Relaxed surfaces of MoSnF2O4 (P-1)

Miller indices refer to the conventional cell with roughly a = 7.6 Å, b = 7.2 Å, c = 7.7 Å, alpha = 87.5°, beta = 87.5°, gamma = 87.5°. A slab's termination, or an adsorbate's site, needn't be the most stable one. Unless it was free, the lattice is the bulk crystal's, which may come from another functional.

A (100) slab (16 F, 8 Mo, 32 O and 8 Sn atoms), relaxed in r2SCAN+rVV10 with the first 28 atoms held:
64
Lattice="7.1445 0 0 -0.4474 7.743 0 0 0 29.852" pbc="T T F"
O 6.008 1.713 12.469
F 2.187 5.65 12.621
Mo 5.569 3.351 12.719
O -0.157 7.167 12.695
O 3.745 3.21 12.758
Mo 5.168 7.126 12.852
Sn 1.719 7.603 13.094
Sn 1.871 3.692 13.152
O 4.935 5.514 13.391
O 4.067 0.203 13.47
O -0.039 4.048 13.507
F 1.595 1.728 13.695
F 6.21 0.053 14.865
F 5.216 2.894 14.854
F 2.419 4.179 14.998
F 1.424 7.019 14.987
F 6.04 5.345 16.157
O 0.529 3.024 16.345
O 3.568 6.87 16.382
O 2.7 1.558 16.461
Sn 5.763 3.381 16.7
Sn 5.468 7.212 16.758
Mo 2.02 7.689 17
Mo 2.065 3.722 17.133
O 3.889 3.862 17.094
F 5.447 1.423 17.231
O 0.2 7.649 17.157
O 1.627 5.36 17.383
F 5.378 2.991 7.218
F 6.069 0.154 7.323
F 4.974 5.469 8.623
O 0.324 4.007 8.71
O 3.175 7.625 8.704
O 1.525 1.677 8.965
Sn 5.508 3.549 9.017
Sn 5.166 7.421 9.097
O 3.493 3.333 9.178
O 0.009 6.989 9.421
Mo 2.027 0.149 9.526
F 5.798 1.63 9.702
Mo 1.856 3.926 9.656
O 2.158 5.58 9.977
O 5.704 3.984 11.03
O 4.799 7.031 11.095
O 2.434 0.5 11.22
O 1.437 3.233 11.245
O 6.197 3.84 18.607
O 5.2 6.572 18.632
O 2.836 0.041 18.757
O 1.931 3.088 18.822
O 5.477 1.492 19.875
Mo 5.778 3.146 20.196
F 1.837 5.443 20.15
Mo 5.607 6.923 20.326
O 0.481 0.084 20.431
O 4.142 3.74 20.674
Sn 2.126 3.524 20.835
Sn 2.021 7.395 20.755
O 6.109 5.395 20.887
O 0.166 3.066 21.142
O 4.012 7.19 21.148
F 2.661 1.603 21.229
F 1.565 6.919 22.529
F 2.256 4.082 22.634

A (001) slab (16 F, 8 Mo, 32 O and 8 Sn atoms), relaxed in r2SCAN+rVV10 with the first 28 atoms held:
64
Lattice="7.1445 0 0 0.4687 7.5712 0 0 0 30.1996" pbc="T T F"
F 2.397 0.215 12.519
O 3.868 2.323 12.743
O 0.409 6.302 12.716
O 6.185 3.885 12.798
Mo 2.044 2.368 12.881
Sn 2.319 5.964 13.088
Sn 5.742 1.95 13.241
Mo 6.017 5.546 13.448
O 1.876 4.029 13.531
O 0.507 1.612 13.613
O 4.193 5.591 13.586
F 5.195 0.128 13.81
F 2.042 6.592 15.025
O 2.678 1.792 15.073
O 6.455 5.369 15.095
F 5.426 2.568 15.174
O 2.876 4.122 16.437
F 6.189 0.264 16.647
O 4.514 6.436 16.559
Mo 2.446 2.402 16.659
O 0.626 2.561 16.693
Sn 2.614 6.075 16.918
Sn 5.894 2.182 17.147
F 1.85 0.421 17.418
O 0.738 5.695 17.371
Mo 6.062 5.855 17.405
O 3.994 1.821 17.505
O 5.632 4.135 17.627
O 2.195 1.545 7.238
F 1.733 6.247 7.198
O 2.355 3.788 8.71
Mo 1.931 2.058 8.798
O 7.208 2.229 8.81
O 4.124 5.969 8.77
Sn 2.105 5.766 8.998
F 6.151 7.513 8.977
O 7.302 5.344 9.391
Sn 5.45 1.833 9.526
F 1.401 0.11 9.605
O 3.549 1.501 9.607
Mo 5.553 5.506 9.776
O 5.163 3.767 10.025
F 2.512 5.461 11.059
O 1.589 2.532 11.244
F 6.06 1.26 11.342
O 5.36 6.189 11.336
O 2.041 2.929 18.882
F 3.118 5.584 18.854
O 5.818 6.457 18.99
F 6.347 1.793 19.136
F 2.715 0.505 20.084
Mo 2.403 2.721 20.542
O 6.458 4.238 20.566
O 0.858 6.607 20.574
Sn 2.76 6.254 20.712
O 4.157 2.479 20.775
Sn 6.14 2.325 21.166
O 2.275 4.363 21.241
Mo 6.392 5.895 21.281
O 0.989 1.939 21.375
F 5.665 0.424 21.531
O 4.522 6.029 21.483
O 6.845 5.638 22.858
F 5.909 2.782 23

A (100) slab (24 F, 12 Mo, 48 O and 12 Sn atoms), relaxed in r2SCAN+rVV10 with the first 36 atoms held:
96
Lattice="7.1445 0 0 -0.4474 7.743 0 0 0 37.4158" pbc="T T F"
F 6.21 0.053 14.865
F 5.216 2.894 14.854
F 2.419 4.179 14.998
F 1.424 7.019 14.987
F 6.04 5.345 16.157
O 0.529 3.024 16.345
O 3.568 6.87 16.382
O 2.7 1.558 16.461
Sn 5.763 3.381 16.7
Sn 5.468 7.212 16.758
Mo 2.02 7.689 17
Mo 2.065 3.722 17.133
O 3.889 3.862 17.094
F 5.447 1.423 17.231
O 0.2 7.649 17.157
O 1.627 5.36 17.383
O 2.897 0.092 18.728
O 6.206 3.738 18.652
O 5.206 6.646 18.688
O 1.897 3 18.764
O 6.477 1.378 20.033
F 2.656 5.315 20.184
O 4.214 2.875 20.322
Mo 6.038 3.016 20.283
O 0.312 6.832 20.258
Mo 5.636 6.791 20.416
Sn 2.34 3.356 20.716
Sn 2.188 7.268 20.657
O 5.403 5.179 20.955
O 4.088 7.611 21.034
O 0.43 3.713 21.071
F 2.063 1.393 21.258
F 5.685 2.559 22.418
F 6.232 7.461 22.428
F 2.887 3.844 22.562
F 1.893 6.684 22.551
F 5.393 3.055 7.113
F 6.049 0.207 7.205
F 4.99 5.519 8.52
O 0.339 4.037 8.694
O 3.173 7.653 8.668
Sn 5.508 3.596 8.916
O 1.553 1.718 8.998
Sn 5.182 7.472 8.984
O 3.49 3.403 9.108
O 0.02 7.028 9.319
Mo 2.04 0.17 9.52
F 5.807 1.679 9.589
Mo 1.862 3.956 9.656
O 2.145 5.612 9.996
O 5.675 3.997 10.929
O 4.835 7.124 10.982
O 2.425 0.48 11.227
O 1.473 3.249 11.251
O 5.998 1.743 12.445
Mo 5.549 3.386 12.617
F 2.164 5.656 12.704
O -0.139 7.227 12.669
Mo 5.187 7.189 12.736
O 3.741 3.249 12.757
Sn 1.73 7.62 13.131
Sn 1.852 3.691 13.186
O 4.948 5.554 13.199
O 4.091 0.213 13.415
O -0.07 4.08 13.428
F 1.607 1.741 13.753
F 6.496 4.997 23.662
O 1.029 2.657 23.988
O 4.012 6.524 24
O 3.155 1.183 24.217
Sn 6.251 3.046 24.23
Sn 5.926 6.86 24.284
F 5.94 1.081 24.712
O 4.362 3.489 24.659
O 0.651 7.253 24.747
Mo 2.469 7.292 24.68
Mo 2.554 3.351 24.799
O 2.106 4.995 24.971
O 6.63 3.489 26.165
O 5.678 6.258 26.188
O 2.821 7.357 26.434
O 2.428 2.74 26.487
O 5.958 1.125 27.419
Mo 6.242 2.781 27.759
F 2.296 5.059 27.826
Mo 6.063 6.568 27.896
O 0.491 7.452 28.097
O 4.613 3.334 28.308
O 6.55 5.02 28.418
Sn 2.474 7.008 28.432
Sn 2.595 3.141 28.5
O 0.62 2.7 28.722
O 4.483 6.828 28.747
F 3.113 1.219 28.895
F 2.054 6.53 30.211
F 2.71 3.683 30.303
